Relaxed structures: F-43m TaRuSb(110) on P-4m2 InGaAs2(112) [zincblende (110)]

2 cells of TaRuSb(110) on 1 of InGaAs2(112), with [001] along [1-10]; the film is strained by −4.2% and −4.9% in the plane and +4.5% along its normal. The learned potential PET-MAD placed the film on the substrate, for up to three pairs of terminations. DFT then relaxed up to 6 Å on each side of the interface, with the rest of the substrate held and the rest of the film rigid, and the same atoms of each slab alone.

The interface (22 As, 11 Ga, 11 In, 22 Ru, 22 Sb and 22 Ta atoms), relaxed in r2SCAN+rVV10:
110
Lattice="5.8388 0 0 0 8.3214 0 0 0 60.48" pbc="T T F"
As 4.31 1.678 7.123
As 4.081 6.077 7.284
In 5.426 3.92 7.862
Ga 5.42 8.002 7.927
In 2.943 1.801 9.397
Ga 2.927 5.968 9.474
As 1.466 7.96 9.463
As 1.476 3.971 9.632
As 4.37 5.916 11.515
Ga 5.822 3.903 11.628
In 5.821 8.094 11.633
As 4.333 1.921 11.656
As 1.46 3.852 13.603
Ga 2.919 1.857 13.687
In 2.919 6.018 13.687
As 1.46 8.183 13.771
As 4.379 1.804 15.683
In 0 3.969 15.767
Ga 0 8.13 15.767
As 4.379 6.135 15.851
In 2.919 1.921 17.847
Ga 2.919 6.082 17.847
As 1.46 8.077 17.764
As 1.46 4.086 17.931
As 4.379 6.028 19.844
Ga 0 4.033 19.927
In 0 8.194 19.927
As 4.379 2.038 20.011
As 1.46 3.98 21.924
Ga 2.919 1.985 22.008
In 2.919 6.145 22.008
As 1.46 8.311 22.091
As 4.359 1.926 24.024
Ga 5.808 8.249 24.046
In 0.004 4.073 24.081
As 4.383 6.236 24.193
As 1.548 8.183 25.951
As 1.501 4.196 26.236
Ga 2.976 6.184 26.245
In 2.985 2.035 26.268
In 0.112 8.213 28.025
Ga 0.043 4.177 28.153
As 4.222 6.163 28.388
As 4.378 2.081 28.469
Sb 1.514 4.141 30.464
Ta 4.515 4.139 30.462
Sb 1.523 8.294 30.505
Ta 4.514 8.295 30.479
Ru 3.08 2.061 30.601
Ru 3.09 6.213 30.592
Ta 1.563 2.06 32.738
Ru 0.101 4.138 32.734
Ta 1.565 6.215 32.74
Sb 4.427 2.059 32.796
Sb 4.427 6.215 32.797
Ru 0.094 8.297 32.751
Ru 3.016 2.059 35.026
Sb 1.48 4.137 35.011
Ta 4.477 4.138 35.019
Ru 3.015 6.216 35.026
Sb 1.483 8.299 35.014
Ta 4.477 8.298 35.02
Ta 1.554 2.057 37.28
Sb 4.402 2.057 37.277
Ru 0.099 4.137 37.278
Ta 1.554 6.218 37.28
Sb 4.402 6.218 37.277
Ru 0.099 8.298 37.278
Ru 3.018 2.057 39.546
Sb 1.483 4.137 39.546
Ta 4.474 4.138 39.549
Ru 3.018 6.218 39.546
Sb 1.483 8.298 39.546
Ta 4.474 8.298 39.549
Ta 1.554 2.057 41.818
Sb 4.402 2.057 41.815
Ru 0.099 4.137 41.815
Ta 1.554 6.218 41.818
Sb 4.402 6.218 41.815
Ru 0.099 8.298 41.815
Ru 3.018 2.057 44.084
Sb 1.483 4.137 44.083
Ta 4.474 4.138 44.086
Ru 3.018 6.218 44.084
Sb 1.483 8.298 44.083
Ta 4.474 8.298 44.086
Ta 1.554 2.057 46.355
Sb 4.402 2.057 46.352
Ru 0.099 4.137 46.352
Ta 1.554 6.218 46.355
Sb 4.402 6.218 46.352
Ru 0.099 8.298 46.352
Ru 3.015 2.058 48.594
Sb 1.48 4.138 48.629
Ta 4.471 4.137 48.588
Ru 3.015 6.218 48.594
Sb 1.48 8.299 48.629
Ta 4.471 8.298 48.588
Sb 4.41 2.059 50.818
Sb 4.41 6.22 50.818
Ta 1.547 2.059 50.931
Ru 0.075 4.139 50.865
Ta 1.547 6.22 50.931
Ru 0.075 8.3 50.865
Ru 3.01 2.06 53.007
Ta 4.45 4.137 52.994
Ru 3.01 6.221 53.007
Ta 4.45 8.298 52.994
Sb 1.379 4.138 53.371
Sb 1.379 8.299 53.371

The strained slab of F-43m TaRuSb(110) alone (22 Ru, 22 Sb and 22 Ta atoms), relaxed in r2SCAN+rVV10:
66
Lattice="5.8388 0 0 0 8.3214 0 0 0 38.4" pbc="T T F"
Sb 1.343 4.141 7.557
Sb 1.343 8.302 7.557
Ru 3.016 2.061 8.011
Ru 3.016 6.221 8.011
Ta 4.452 4.141 8.068
Ta 4.452 8.302 8.068
Ta 1.637 2.061 10.091
Ru 0.142 4.141 10.127
Ta 1.637 6.221 10.091
Ru 0.142 8.302 10.127
Sb 4.483 2.061 10.189
Sb 4.483 6.221 10.189
Ru 3.079 2.061 12.408
Sb 1.543 4.141 12.391
Ta 4.54 4.141 12.413
Ru 3.079 6.221 12.408
Sb 1.543 8.302 12.391
Ta 4.54 8.302 12.413
Ta 1.612 2.061 14.664
Sb 4.46 2.06 14.662
Ru 0.156 4.141 14.662
Ta 1.612 6.221 14.664
Sb 4.46 6.221 14.662
Ru 0.156 8.301 14.662
Ru 3.076 2.06 16.93
Sb 1.54 4.141 16.93
Ta 4.531 4.141 16.933
Ru 3.076 6.221 16.93
Sb 1.54 8.301 16.93
Ta 4.531 8.302 16.933
Ta 1.612 2.061 19.202
Sb 4.46 2.06 19.199
Ru 0.156 4.141 19.199
Ta 1.612 6.221 19.202
Sb 4.46 6.221 19.199
Ru 0.156 8.301 19.199
Ru 3.076 2.06 21.468
Sb 1.54 4.141 21.467
Ta 4.531 4.141 21.47
Ru 3.076 6.221 21.468
Sb 1.54 8.301 21.467
Ta 4.531 8.302 21.47
Ta 1.612 2.061 23.739
Sb 4.46 2.06 23.736
Ru 0.156 4.141 23.736
Ta 1.612 6.221 23.739
Sb 4.46 6.221 23.736
Ru 0.156 8.301 23.736
Ru 3.073 2.061 25.978
Sb 1.538 4.142 26.013
Ta 4.529 4.141 25.972
Ru 3.073 6.221 25.978
Sb 1.538 8.302 26.013
Ta 4.529 8.301 25.972
Sb 4.468 2.062 28.202
Ru 0.133 4.142 28.249
Sb 4.468 6.223 28.202
Ru 0.133 8.303 28.249
Ta 1.605 2.062 28.315
Ta 1.605 6.223 28.315
Ru 3.068 2.063 30.391
Ta 4.508 4.14 30.378
Ru 3.068 6.224 30.391
Ta 4.508 8.301 30.378
Sb 1.436 4.142 30.755
Sb 1.436 8.302 30.755
